Relaxed point defects in In2Mg29Te32 (P-42m)

Each is one defect in a periodic cell, named by the atoms that it adds and removes. Nearby atoms may have rearranged, and its site needn't be the most stable one. Unless it was free, the lattice is the bulk crystal's, which may come from another functional.

One interstitial Ag atom (AgIn2Mg29Te32, net moment 0.5 μB), relaxed in r2SCAN+rVV10 with the lattice free:
64
Lattice="0.0001 0.0001 12.8964 12.9161 0.0003 0.0001 12.9166 12.9165 12.8967" pbc="T T T"
Mg 3.241 0.045 3.23
Mg 9.739 0.015 3.23
Te 4.876 1.644 4.806
Te 11.337 1.64 4.822
Mg 0.031 0.029 6.422
Mg 6.49 0.03 6.419
Mg 3.281 3.278 6.437
Mg 9.701 3.278 6.402
Te 1.644 1.641 8.018
Te 8.105 1.644 8.032
Te 4.868 4.865 8.019
Te 11.334 4.874 8.033
Mg 3.241 0.015 9.609
Mg 9.739 0.045 9.609
Mg 12.934 3.239 9.609
Mg 6.486 3.308 9.586
Mg 9.67 6.492 9.586
Mg 16.226 6.483 9.585
Te 4.827 1.697 11.21
Te 14.617 4.823 11.209
Te 8.098 4.88 11.246
Te 17.798 8.096 11.246
Te 11.279 8.153 11.208
Te 11.339 1.638 11.251
Mg 9.713 3.265 12.814
Mg 16.183 9.712 12.814
Mg 0.032 0.03 12.868
In 6.491 0.03 12.867
Mg 3.267 3.264 12.922
Mg 6.49 6.488 12.869
In 12.949 6.489 12.867
Mg 9.714 9.712 12.921
Te 1.641 1.638 14.484
Te 8.154 1.698 14.526
Te 11.28 4.822 14.526
Te 4.882 4.88 14.489
Te 8.099 8.096 14.489
Te 14.618 8.154 14.527
Te 11.34 11.338 14.484
Te 17.743 11.279 14.525
Mg 12.963 3.239 16.127
Mg 9.67 6.482 16.15
Mg 12.934 9.737 16.127
Mg 19.401 9.667 16.15
Mg 6.495 3.31 16.151
Mg 16.228 6.495 16.151
Te 8.112 4.867 17.719
Te 14.562 4.874 17.703
Te 11.334 8.102 17.703
Te 17.786 8.11 17.719
Te 14.559 11.336 17.719
Te 21.02 11.332 17.703
Ag 6.493 6.49 19.322
Mg 12.949 6.488 19.316
Mg 9.7 9.697 19.332
Mg 16.197 9.698 19.298
Te 8.115 8.113 20.918
Te 14.563 8.103 20.929
Te 11.336 11.334 20.915
Te 17.792 11.332 20.929
Mg 12.963 9.737 22.506
Mg 19.409 9.668 22.482
Te 14.557 11.338 24.148
Te 21.07 11.279 24.106
